Relaxed structures: In0.125Ga0.875As/AlAs on GaAs(001)

Each layer is strained to the substrate's lattice, and an alloy is one quasirandom cell.

A superlattice of the two layers (Al24As48Ga20In4), relaxed in r2SCAN:
96
Lattice="7.9917 0 0 0 7.9917 0 0 0 34.3035" pbc="T T T"
Ga 0.024 4.019 0.711
Ga 3.975 4.015 0.724
In 0.025 7.976 0.71
Ga 3.969 7.972 0.725
As 5.999 4.091 2.088
As 1.997 3.999 2.186
As 5.903 7.894 2.171
As 2.084 0.003 2.269
Ga 2.016 2.017 3.649
In 5.985 2.018 3.627
Ga 2.012 5.98 3.645
Ga 5.98 5.974 3.634
As 0.088 1.998 5.134
As 3.998 5.978 5.075
As 7.989 5.993 5.054
As 3.914 2.006 5.155
Ga 0.015 4.011 6.51
Ga 3.984 4.009 6.511
Ga 0.015 7.976 6.51
Ga 3.982 7.973 6.513
As 5.994 0 7.922
As 2.012 4.01 7.922
As 5.982 3.996 7.901
As 1.998 7.979 7.943
Ga 2.013 2.013 9.333
Ga 5.978 2.012 9.333
Ga 2.011 5.981 9.333
Ga 5.976 5.98 9.33
As 0.001 2.086 10.71
As 0.009 5.911 10.689
As 3.995 1.995 10.79
As 3.981 5.996 10.769
Ga 0.019 4.013 12.195
Ga 3.982 4.01 12.198
In 0.021 7.983 12.217
Ga 3.977 7.978 12.211
As 5.997 4.083 13.575
As 2.002 3.996 13.659
As 5.898 7.903 13.674
As 2.094 0.005 13.756
Ga 2.022 2.022 15.133
In 5.978 2.024 15.136
Ga 2.018 5.974 15.122
Ga 5.975 5.968 15.119
As 0.001 5.988 16.528
As 0.099 2.001 16.625
As 3.996 5.967 16.57
As 3.903 2.017 16.669
Al 0.021 4.016 17.991
Al 3.978 4.015 18.037
Al 0.02 7.969 17.982
Al 3.978 7.967 17.995
As 1.987 4.019 19.446
As 6.006 3.999 19.404
As 1.995 7.966 19.428
As 5.998 7.987 19.387
Al 1.995 1.993 20.823
Al 5.998 1.994 20.813
Al 5.998 5.996 20.821
Al 1.994 5.997 20.866
As 3.999 1.997 22.234
As 7.989 1.995 22.239
As 4.008 5.994 22.251
As 7.98 5.995 22.257
Al 3.999 0.003 23.659
Al 7.988 0.003 23.659
Al 3.999 3.992 23.659
Al 7.988 3.992 23.66
As 1.996 0 25.068
As 5.996 0.002 25.073
As 1.997 3.995 25.074
As 5.994 3.993 25.079
Al 1.994 1.994 26.487
Al 5.997 1.994 26.488
Al 1.994 5.997 26.488
Al 5.997 5.997 26.489
As 3.997 1.986 27.891
As 7.989 1.995 27.909
As 3.996 6.005 27.896
As 7.99 5.997 27.914
Al 3.998 0.004 29.327
Al 7.987 0.004 29.335
Al 3.998 3.992 29.282
Al 7.986 3.992 29.324
As 2.001 0.012 30.744
As 2.02 3.985 30.702
As 5.968 3.993 30.72
As 5.989 0.003 30.761
Al 2.016 5.975 32.112
Al 2.018 2.018 32.157
Al 5.971 2.017 32.165
Al 5.969 5.976 32.154
As 0.003 2.095 33.522
As 0.018 5.901 33.48
As 3.99 1.998 33.62
As 3.968 5.993 33.578
